Relaxed surfaces of CoSi2Ti6 (P-62m)

Miller indices refer to the conventional cell with roughly a = 7.0 Å, c = 3.3 Å. A slab's termination, or an adsorbate's site, needn't be the most stable one. Unless it was free, the lattice is the bulk crystal's, which may come from another functional.

A (0001) slab (8 Co, 16 Si and 48 Ti atoms), relaxed in r2SCAN+rVV10 with the first 36 atoms held:
72
Lattice="7.1045 0 0 0 12.3027 0 0 0 25.567" pbc="T T F"
Ti 1.809 0 10.455
Ti 6.2 1.564 10.455
Si 3.554 2.049 10.455
Si 0.001 4.103 10.455
Ti 2.648 4.587 10.455
Ti 5.361 6.151 10.455
Ti 2.648 7.716 10.455
Si 0.001 8.2 10.455
Si 3.554 10.254 10.455
Ti 6.2 10.738 10.455
Co 0 0 12.007
Ti 4.226 0 12.007
Ti 1.438 2.492 12.007
Ti 4.99 3.659 12.007
Ti 0.674 6.151 12.007
Co 3.552 6.151 12.007
Ti 4.99 8.644 12.007
Ti 1.438 9.81 12.007
Ti 1.809 0 13.56
Ti 6.2 1.564 13.56
Si 3.554 2.049 13.56
Si 0.001 4.103 13.56
Ti 2.648 4.587 13.56
Ti 5.361 6.151 13.56
Ti 2.648 7.716 13.56
Si 0.001 8.2 13.56
Si 3.554 10.254 13.56
Ti 6.2 10.738 13.56
Co 0 0 15.112
Ti 4.226 0 15.112
Ti 1.438 2.492 15.112
Ti 4.99 3.659 15.112
Ti 0.674 6.151 15.112
Co 3.552 6.151 15.112
Ti 4.99 8.644 15.112
Ti 1.438 9.81 15.112
Ti 1.944 0 7.368
Ti 6.124 1.686 7.376
Si 3.551 2.047 7.427
Si 7.103 4.104 7.427
Ti 2.572 4.465 7.376
Ti 5.496 6.151 7.368
Ti 2.572 7.837 7.376
Si 7.103 8.199 7.427
Si 3.551 10.255 7.427
Ti 6.124 10.617 7.376
Co 7.085 0 8.662
Co 3.533 6.151 8.662
Ti 4.254 0 8.893
Ti 1.431 2.474 8.889
Ti 4.983 3.677 8.889
Ti 0.701 6.151 8.893
Ti 4.983 8.625 8.889
Ti 1.431 9.829 8.889
Ti 1.8 0 16.666
Ti 6.197 1.556 16.684
Si 3.548 2.056 16.719
Si 7.1 4.096 16.719
Ti 2.645 4.596 16.684
Ti 5.353 6.151 16.666
Ti 2.645 7.707 16.684
Si 7.1 8.207 16.719
Si 3.548 10.247 16.719
Ti 6.197 10.747 16.684
Ti 4.319 0 18.073
Ti 1.387 2.411 18.104
Ti 4.939 3.74 18.104
Ti 0.767 6.151 18.073
Ti 4.939 8.563 18.104
Ti 1.387 9.891 18.104
Co 0 0 18.262
Co 3.552 6.151 18.262
